Relaxed structures: Pnnm Pd2B(110) on R-3m Bi3Se4(0001)

6 cells of Pd2B(110) on 8 of Bi3Se4(0001), with [1-11] along [10-10]; the film is strained by +0.9% and −1.9% in the plane and +0.5% along its normal. The learned potential PET-MAD placed the film on the substrate, for up to three pairs of terminations. DFT then relaxed up to 6 Å on each side of the interface, with the rest of the substrate held and the rest of the film rigid, and the same atoms of each slab alone.

The interface (48 B, 24 Bi, 96 Pd and 32 Se atoms), relaxed in r2SCAN+rVV10:
200
Lattice="0 7.4947 0 -17.3082 0 0 0 0 38.4" pbc="T T F"
Se -12.983 0.002 6.607
Se -8.656 0.002 6.607
Se -4.329 0.002 6.607
Se -0.002 0.002 6.607
Se -15.147 3.749 6.607
Se -10.82 3.749 6.607
Se -6.493 3.749 6.607
Se -2.166 3.749 6.607
Bi -12.98 2.499 8
Bi -8.654 2.499 8
Bi -4.326 2.499 8
Bi 0.001 2.499 8
Bi -15.144 6.246 8
Bi -10.817 6.246 8
Bi -6.49 6.246 8
Bi -2.163 6.246 8
Se -15.146 1.25 9.985
Se -10.819 1.25 9.985
Se -6.492 1.25 9.985
Se -2.164 1.25 9.985
Se -12.982 4.997 9.985
Se -8.655 4.997 9.985
Se -4.328 4.997 9.985
Se -0.001 4.997 9.985
Bi -12.981 0 11.616
Bi -8.654 0 11.616
Bi -4.327 0 11.616
Bi 0 0 11.616
Bi -15.145 3.747 11.616
Bi -10.818 3.747 11.616
Bi -6.491 3.747 11.616
Bi -2.163 3.747 11.616
Se -13.026 2.484 13.133
Se -8.652 2.564 13.141
Se -15.174 6.246 13.15
Se -4.337 2.393 13.187
Se -0.015 2.463 13.231
Se -10.803 6.234 13.168
Se -6.453 6.223 13.175
Se -2.155 6.195 13.168
Bi -2.054 1.185 15.138
Bi -4.339 4.828 15.091
Bi -8.453 5.419 15.384
Bi -15.144 0.995 15.496
Se -8.251 0.549 16.204
Bi -12.15 3.27 16.436
Bi -0.507 5.035 16.398
Se -15.289 3.577 16.646
Bi -11.32 0.312 16.67
Se -2.839 3.213 16.812
Se -3.543 6.88 16.765
Se -0.068 0.353 16.908
Se -6.348 4.633 16.926
Bi -5.78 1.692 17.091
Se -13.844 6.713 17.061
Se -9.791 4.224 17.555
Pd -8.017 0.73 18.747
Pd -10.925 1.966 18.826
Pd -13.756 3.198 18.811
Pd -16.673 4.393 18.803
Pd -2.192 5.748 18.756
Pd -5.163 6.874 18.809
Pd -14.265 5.973 19.659
Pd -17.127 7.2 19.733
Pd -5.598 2.111 19.831
Pd -8.464 3.413 19.8
Pd -11.375 4.68 19.803
Pd -2.708 0.881 19.907
B -6.537 0.206 20.132
B -15.142 0.305 20.111
B -0.702 1.546 20.123
B -3.6 2.733 20.127
B -6.473 3.987 20.133
B -9.362 5.297 20.15
B -0.704 5.259 20.106
B -12.288 6.519 20.109
B -9.371 1.514 20.169
B -12.29 2.761 20.193
B -15.115 4.052 20.164
B -3.606 6.459 20.169
Pd -1.632 3.348 20.427
Pd -4.497 4.559 20.445
Pd -10.297 7.12 20.355
Pd -13.162 0.854 20.504
Pd -16.027 2.123 20.474
Pd -7.384 5.816 20.49
Pd -7.879 1.008 21.533
Pd -16.518 4.813 21.529
Pd -2.084 6.002 21.53
Pd -5.001 7.261 21.547
Pd -10.742 2.307 21.564
Pd -13.642 3.57 21.565
Pd -0.892 1.028 22.196
Pd -3.791 2.276 22.213
Pd -6.689 3.509 22.208
Pd -9.57 4.799 22.199
Pd -12.446 6.056 22.183
Pd -15.328 7.287 22.18
Pd -12.938 1.231 23.31
Pd -15.822 2.469 23.308
Pd -1.391 3.714 23.269
Pd -4.281 4.968 23.266
Pd -7.167 6.211 23.316
Pd -10.052 7.47 23.263
B -16.696 0.57 23.596
B -8.053 0.588 23.605
B -10.94 1.838 23.615
B -2.268 1.826 23.599
B -13.827 3.096 23.62
B -5.159 3.08 23.599
B -16.707 4.337 23.596
B -8.055 4.321 23.597
B -10.931 5.59 23.597
B -2.281 5.574 23.605
B -13.817 6.832 23.592
B -5.162 6.832 23.61
Pd -6.055 1.201 23.932
Pd -8.941 2.448 23.948
Pd -11.824 3.714 23.932
Pd -14.714 4.962 23.936
Pd -0.284 6.194 23.942
Pd -3.159 7.442 23.928
Pd -15.177 0.143 24.996
Pd -0.753 1.392 24.996
Pd -3.638 2.641 24.996
Pd -6.522 3.89 24.996
Pd -9.407 5.139 24.996
Pd -12.292 6.388 24.996
Pd -8.244 0.146 25.677
Pd -11.129 1.395 25.677
Pd -14.014 2.644 25.677
Pd -16.898 3.893 25.677
Pd -2.475 5.142 25.677
Pd -5.359 6.391 25.677
Pd -2.95 0.33 26.753
Pd -5.835 1.579 26.753
Pd -8.719 2.829 26.753
Pd -11.604 4.078 26.753
Pd -14.489 5.327 26.753
Pd -0.065 6.576 26.753
B -9.613 0.948 27.073
B -0.954 0.944 27.064
B -12.498 2.197 27.073
B -3.839 2.193 27.064
B -15.382 3.446 27.073
B -6.724 3.442 27.064
B -9.608 4.691 27.064
B -0.959 4.695 27.073
B -12.493 5.94 27.064
B -3.844 5.944 27.073
B -15.378 7.189 27.064
B -6.728 7.193 27.073
Pd -13.382 0.309 27.399
Pd -16.266 1.558 27.399
Pd -1.843 2.808 27.399
Pd -4.728 4.057 27.399
Pd -7.612 5.306 27.399
Pd -10.497 6.555 27.399
Pd -8.091 0.507 28.47
Pd -10.976 1.756 28.47
Pd -13.861 3.005 28.47
Pd -16.746 4.254 28.47
Pd -2.322 5.503 28.47
Pd -5.207 6.752 28.47
Pd -1.147 0.51 29.106
Pd -4.032 1.759 29.106
Pd -6.917 3.008 29.106
Pd -9.801 4.257 29.106
Pd -12.686 5.506 29.106
Pd -15.571 6.755 29.106
Pd -13.152 0.737 30.233
Pd -16.037 1.986 30.233
Pd -1.613 3.235 30.233
Pd -4.498 4.484 30.233
Pd -7.383 5.733 30.233
Pd -10.267 6.982 30.233
B -16.931 0.079 30.54
B -2.507 1.328 30.54
B -5.392 2.577 30.54
B -8.277 3.826 30.54
B -11.161 5.075 30.54
B -14.046 6.324 30.54
B -8.289 0.06 30.596
B -11.174 1.309 30.596
B -14.059 2.558 30.596
B -16.944 3.807 30.596
B -2.52 5.056 30.596
B -5.405 6.306 30.596
Pd -6.293 0.664 30.858
Pd -9.177 1.913 30.858
Pd -12.062 3.163 30.858
Pd -14.947 4.412 30.858
Pd -0.523 5.661 30.858
Pd -3.408 6.91 30.858
Pd -0.998 0.861 31.821
Pd -3.882 2.11 31.821
Pd -6.767 3.359 31.821
Pd -9.652 4.608 31.821
Pd -12.537 5.857 31.821
Pd -15.421 7.107 31.821

The strained slab of Pnnm Pd2B(110) alone (48 B and 96 Pd atoms), relaxed in r2SCAN+rVV10:
144
Lattice="0 7.4947 0 -17.3082 0 0 0 0 26.88" pbc="T T F"
Pd -8.061 0.604 6.965
Pd -10.944 1.856 6.964
Pd -13.829 3.103 6.964
Pd -16.714 4.352 6.964
Pd -2.29 5.602 6.964
Pd -5.174 6.853 6.964
Pd -2.759 0.823 7.924
Pd -5.644 2.072 7.925
Pd -8.528 3.322 7.925
Pd -11.413 4.571 7.924
Pd -14.298 5.819 7.924
Pd -17.183 7.069 7.924
B -15.183 0.186 8.183
B -0.759 1.435 8.184
B -3.644 2.685 8.184
B -6.529 3.933 8.183
B -9.413 5.184 8.183
B -12.299 6.432 8.184
B -6.535 0.168 8.255
B -9.42 1.418 8.256
B -12.305 2.667 8.255
B -15.19 3.916 8.256
B -0.766 5.165 8.255
B -3.651 6.414 8.256
Pd -13.203 0.76 8.53
Pd -16.088 2.009 8.53
Pd -1.665 3.259 8.53
Pd -4.549 4.508 8.53
Pd -7.434 5.757 8.53
Pd -10.319 7.006 8.53
Pd -7.873 1.025 9.668
Pd -10.759 2.273 9.668
Pd -13.643 3.522 9.668
Pd -16.528 4.772 9.668
Pd -2.104 6.021 9.668
Pd -4.989 7.27 9.668
Pd -0.921 1.016 10.303
Pd -3.806 2.265 10.303
Pd -6.69 3.515 10.303
Pd -9.575 4.764 10.302
Pd -12.46 6.013 10.303
Pd -15.345 7.262 10.303
Pd -12.938 1.224 11.343
Pd -15.823 2.473 11.343
Pd -1.4 3.723 11.343
Pd -4.284 4.972 11.342
Pd -7.169 6.221 11.343
Pd -10.054 7.47 11.343
B -16.703 0.588 11.695
B -8.056 0.588 11.711
B -10.941 1.837 11.711
B -2.279 1.837 11.694
B -13.826 3.086 11.71
B -5.164 3.087 11.695
B -16.711 4.335 11.71
B -8.049 4.336 11.694
B -10.933 5.585 11.694
B -2.287 5.585 11.711
B -13.818 6.834 11.695
B -5.172 6.834 11.711
Pd -6.056 1.209 12.055
Pd -8.941 2.458 12.055
Pd -11.825 3.707 12.055
Pd -14.71 4.956 12.055
Pd -0.286 6.205 12.055
Pd -3.171 7.454 12.055
Pd -15.178 0.157 13.093
Pd -0.755 1.406 13.093
Pd -3.64 2.655 13.093
Pd -6.524 3.905 13.093
Pd -9.409 5.154 13.093
Pd -12.294 6.403 13.093
Pd -8.246 0.16 13.774
Pd -11.131 1.409 13.774
Pd -14.015 2.658 13.774
Pd -16.9 3.908 13.774
Pd -2.477 5.157 13.774
Pd -5.361 6.406 13.774
Pd -2.952 0.345 14.851
Pd -5.836 1.594 14.851
Pd -8.721 2.843 14.851
Pd -11.606 4.092 14.851
Pd -14.49 5.341 14.851
Pd -0.067 6.59 14.851
B -9.615 0.962 15.17
B -0.956 0.958 15.161
B -12.5 2.211 15.17
B -3.841 2.207 15.161
B -15.384 3.46 15.17
B -6.725 3.456 15.161
B -9.61 4.705 15.161
B -0.961 4.71 15.17
B -12.495 5.955 15.161
B -3.845 5.959 15.17
B -15.38 7.204 15.161
B -6.73 7.208 15.17
Pd -13.384 0.324 15.496
Pd -16.268 1.573 15.496
Pd -1.845 2.822 15.496
Pd -4.729 4.071 15.496
Pd -7.614 5.32 15.496
Pd -10.499 6.569 15.496
Pd -8.093 0.521 16.568
Pd -10.978 1.77 16.568
Pd -13.863 3.019 16.568
Pd -16.747 4.268 16.568
Pd -2.324 5.517 16.568
Pd -5.209 6.767 16.568
Pd -1.149 0.524 17.203
Pd -4.034 1.773 17.203
Pd -6.918 3.022 17.203
Pd -9.803 4.271 17.203
Pd -12.688 5.521 17.203
Pd -15.572 6.77 17.203
Pd -13.154 0.751 18.331
Pd -16.038 2 18.331
Pd -1.615 3.249 18.331
Pd -4.5 4.499 18.331
Pd -7.384 5.748 18.331
Pd -10.269 6.997 18.331
B -16.932 0.093 18.637
B -2.509 1.342 18.637
B -5.394 2.591 18.637
B -8.278 3.84 18.637
B -11.163 5.09 18.637
B -14.048 6.339 18.637
B -8.291 0.074 18.693
B -11.176 1.323 18.693
B -14.061 2.573 18.693
B -16.945 3.822 18.693
B -2.522 5.071 18.693
B -5.407 6.32 18.693
Pd -6.294 0.679 18.956
Pd -9.179 1.928 18.956
Pd -12.064 3.177 18.956
Pd -14.948 4.426 18.956
Pd -0.525 5.675 18.956
Pd -3.41 6.924 18.956
Pd -1 0.875 19.919
Pd -3.884 2.124 19.919
Pd -6.769 3.374 19.919
Pd -9.654 4.623 19.919
Pd -12.538 5.872 19.919
Pd -15.423 7.121 19.919
